Relaxed structures: Zr3S2Te4

The amount of Se in Zr3S2Te4 was varied, by putting it in place of one S atom (site 1 of 2) in cells of 36 and 18 atoms. In each cell the atoms and the lattice relaxed.

Zr3S2Te4 (P3m1), relaxed in LDA (VASP):
{"group": "P3m1", "cell": {"a": 3.761, "c": 18.911}, "sites": [["S", "1a", 0, 0, 0.2636], ["S", "1a", 0, 0, 0.9388], ["Te", "1a", 0, 0, 0.5891], ["Te", "1c", "2/3", "1/3", 0.1081], ["Te", "1c", "2/3", "1/3", 0.4331], ["Te", "1c", "2/3", "1/3", 0.7848], ["Zr", "1b", "1/3", "2/3", 0.0072], ["Zr", "1b", "1/3", "2/3", 0.3323], ["Zr", "1b", "1/3", "2/3", 0.6867]]}

Se substituting for S (site 1 of 2) in Zr3S2Te4 (P3m1), 12.5% Se, relaxed in r2SCAN+D3(BJ) (our DFT code):
{"group": "P3m1", "cell": {"a": 7.758, "c": 19.516}, "sites": [["S", "1a", 0, 0, 0.2671], ["S", "3d", 0.5, 0, 0.2671], ["S", "3d", 0.5, 0.0001, 0.9441], ["Se", "1a", 0, 0, 0.9351], ["Te", "1a", 0, 0, 0.5942], ["Te", "1b", "1/3", "2/3", 0.106], ["Te", "1b", "1/3", "2/3", 0.4276], ["Te", "1b", "1/3", "2/3", 0.7808], ["Te", "3d", 0.0005, 0.5003, 0.5939], ["Te", "3d", 0.3326, 0.1663, 0.1046], ["Te", "3d", 0.3333, 0.1667, 0.4276], ["Te", "3d", 0.3343, 0.1672, 0.7803], ["Zr", "1c", "2/3", "1/3", 0.0088], ["Zr", "1c", "2/3", "1/3", 0.3316], ["Zr", "1c", "2/3", "1/3", 0.6866], ["Zr", "3d", 0.1667, 0.3333, 0.3316], ["Zr", "3d", 0.1667, 0.3334, 0.6873], ["Zr", "3d", 0.1686, 0.3372, 0.0093]]}

Se substituting for S (site 1 of 2) in Zr3S2Te4 (P3m1), 12.5% Se, relaxed in rVV10 (our DFT code):
{"group": "P3m1", "cell": {"a": 7.806, "c": 19.598}, "sites": [["S", "1a", 0, 0, 0.2655], ["S", "3d", 0.5, 0, 0.2654], ["S", "3d", 0.5001, 0.0002, 0.9433], ["Se", "1a", 0, 0, 0.9338], ["Te", "1a", 0, 0, 0.5928], ["Te", "1b", "1/3", "2/3", 0.1079], ["Te", "1b", "1/3", "2/3", 0.4285], ["Te", "1b", "1/3", "2/3", 0.7829], ["Te", "3d", 0.0006, 0.5003, 0.5924], ["Te", "3d", 0.3325, 0.1662, 0.1064], ["Te", "3d", 0.3333, "1/6", 0.4285], ["Te", "3d", 0.3346, 0.1673, 0.7823], ["Zr", "1c", "2/3", "1/3", 0.0086], ["Zr", "1c", "2/3", "1/3", 0.3306], ["Zr", "1c", "2/3", "1/3", 0.6867], ["Zr", "3d", 0.1666, 0.3333, 0.3306], ["Zr", "3d", 0.1667, 0.3334, 0.6876], ["Zr", "3d", 0.1688, 0.3377, 0.0092]]}

Se substituting for S (site 1 of 2) in Zr3S2Te4 (P3m1), 12.5% Se, relaxed in r2SCAN+D3(BJ)-ATM (our DFT code):
{"group": "P3m1", "cell": {"a": 7.771, "c": 19.635}, "sites": [["S", "1a", 0, 0, 0.2677], ["S", "3d", 0.5, 0, 0.2676], ["S", "3d", 0.5001, 0.0001, 0.9446], ["Se", "1a", 0, 0, 0.9356], ["Te", "1a", 0, 0, 0.5949], ["Te", "1b", "1/3", "2/3", 0.1053], ["Te", "1b", "1/3", "2/3", 0.427], ["Te", "1b", "1/3", "2/3", 0.7801], ["Te", "3d", 0.0005, 0.5002, 0.5946], ["Te", "3d", 0.3325, 0.1663, 0.104], ["Te", "3d", 0.3333, 0.1667, 0.427], ["Te", "3d", 0.3342, 0.1671, 0.7797], ["Zr", "1c", "2/3", "1/3", 0.0088], ["Zr", "1c", "2/3", "1/3", 0.3316], ["Zr", "1c", "2/3", "1/3", 0.6866], ["Zr", "3d", 0.1667, 0.3333, 0.3316], ["Zr", "3d", 0.1667, 0.3334, 0.6873], ["Zr", "3d", 0.1686, 0.3372, 0.0093]]}

Se substituting for S (site 1 of 2) in Zr3S2Te4 (P3m1), 12.5% Se, relaxed in HSE06+D3(BJ) (our DFT code):
{"group": "P3m1", "cell": {"a": 7.58, "c": 18.683}, "sites": [["S", "1a", 0, 0, 0.2635], ["S", "3d", 0.0002, 0.5001, 0.9395], ["S", "3d", 0.5001, 0.0001, 0.2635], ["Se", "1a", 0, 0, 0.9307], ["Te", "1a", 0, 0, 0.5882], ["Te", "1b", "1/3", "2/3", 0.1107], ["Te", "1b", "1/3", "2/3", 0.433], ["Te", "1b", "1/3", "2/3", 0.7846], ["Te", "3d", 0.0008, 0.5004, 0.5878], ["Te", "3d", 0.3331, 0.1665, 0.1092], ["Te", "3d", 0.3333, 0.1666, 0.4331], ["Te", "3d", 0.3348, 0.1674, 0.784], ["Zr", "1c", "2/3", "1/3", 0.0087], ["Zr", "1c", "2/3", "1/3", 0.3328], ["Zr", "1c", "2/3", "1/3", 0.6851], ["Zr", "3d", 0.1666, 0.3333, 0.3327], ["Zr", "3d", 0.1667, 0.3334, 0.6861], ["Zr", "3d", 0.1686, 0.3372, 0.0097]]}

Se substituting for S (site 1 of 2) in Zr3S2Te4 (P3m1), 25% Se, relaxed in r2SCAN+D3(BJ) (our DFT code):
18
Lattice="1.9421 -3.3637 0 -3.8841 0 0 0 0 -39.0655" pbc="T T T"
S 0 -2.242 -37.949
Te -1.942 -1.121 -34.812
Zr 0 0 -32.994
Te 0 -2.242 -31.18
Te -1.942 -1.121 -27.933
Zr 0 0 -26.061
S 0 -2.242 -24.805
Te -1.942 -1.121 -21.649
Zr 0 0 -19.794
Se 0 -2.242 -18.321
Te -1.942 -1.121 -15.185
Zr 0 0 -13.367
Te 0 -2.242 -11.552
Te -1.942 -1.121 -8.306
Zr 0 0 -6.433
S 0 -2.242 -5.178
Te -1.942 -1.121 -2.012
Zr 0 0 -0.14

Se substituting for S (site 1 of 2) in Zr3S2Te4 (P3m1), 25% Se, relaxed in rVV10 (our DFT code):
18
Lattice="1.9544 -3.385 0 -3.9087 0 0 0 0 -39.2289" pbc="T T T"
S 0 -2.257 -38.094
Te -1.954 -1.128 -35.001
Zr 0 0 -33.139
Te 0 -2.257 -31.284
Te -1.954 -1.128 -28.07
Zr 0 0 -26.154
S 0 -2.257 -24.882
Te -1.954 -1.128 -21.778
Zr 0 0 -19.88
Se 0 -2.257 -18.372
Te -1.954 -1.128 -15.284
Zr 0 0 -13.424
Te 0 -2.257 -11.568
Te -1.954 -1.128 -8.355
Zr 0 0 -6.439
S 0 -2.257 -5.166
Te -1.954 -1.128 -2.056
Zr 0 0 -0.137

Se substituting for S (site 1 of 2) in Zr3S2Te4 (P3m1), 25% Se, relaxed in LDA (VASP):
18
Lattice="1.8839 -3.2631 0 -3.7679 0 0 0 0 -37.9317" pbc="T T T"
S 0 -2.175 -36.775
Te -1.884 -1.088 -33.867
Zr 0 0 -32.014
Te 0 -2.175 -30.171
Te -1.884 -1.088 -27.222
Zr 0 0 -25.316
S 0 -2.175 -24.022
Te -1.884 -1.088 -21.09
Zr 0 0 -19.204
Se 0 -2.175 -17.693
Te -1.884 -1.088 -14.818
Zr 0 0 -12.966
Te 0 -2.175 -11.122
Te -1.884 -1.088 -8.174
Zr 0 0 -6.27
S 0 -2.175 -4.974
Te -1.884 -1.088 -2.039
Zr 0 0 -0.134

Se substituting for S (site 1 of 2) in Zr3S2Te4 (P3m1), 25% Se, relaxed in r2SCAN+D3(BJ)-ATM (our DFT code):
18
Lattice="1.9454 -3.3694 0 -3.8907 0 0 0 0 -39.2998" pbc="T T T"
S 0 -2.246 -38.188
Te -1.945 -1.123 -35.007
Zr 0 0 -33.189
Te 0 -2.246 -31.377
Te -1.945 -1.123 -28.085
Zr 0 0 -26.213
S 0 -2.246 -24.961
Te -1.945 -1.123 -21.765
Zr 0 0 -19.911
Se 0 -2.246 -18.44
Te -1.945 -1.123 -15.268
Zr 0 0 -13.451
Te 0 -2.246 -11.638
Te -1.945 -1.123 -8.348
Zr 0 0 -6.476
S 0 -2.246 -5.224
Te -1.945 -1.123 -2.014
Zr 0 0 -0.141

Se substituting for S (site 1 of 2) in Zr3S2Te4 (P3m1), 25% Se, relaxed in HSE06+D3(BJ) (our DFT code):
18
Lattice="1.897 -3.2857 0 -3.794 0 0 0 0 -37.4219" pbc="T T T"
S 0 -2.19 -36.273
Te -1.897 -1.095 -33.415
Zr 0 0 -31.582
Te 0 -2.19 -29.754
Te -1.897 -1.095 -26.858
Zr 0 0 -24.984
S 0 -2.19 -23.693
Te -1.897 -1.095 -20.821
Zr 0 0 -18.961
Se 0 -2.19 -17.457
Te -1.897 -1.095 -14.617
Zr 0 0 -12.785
Te 0 -2.19 -10.957
Te -1.897 -1.095 -8.062
Zr 0 0 -6.188
S 0 -2.19 -4.898
Te -1.897 -1.095 -2.016
Zr 0 0 -0.142
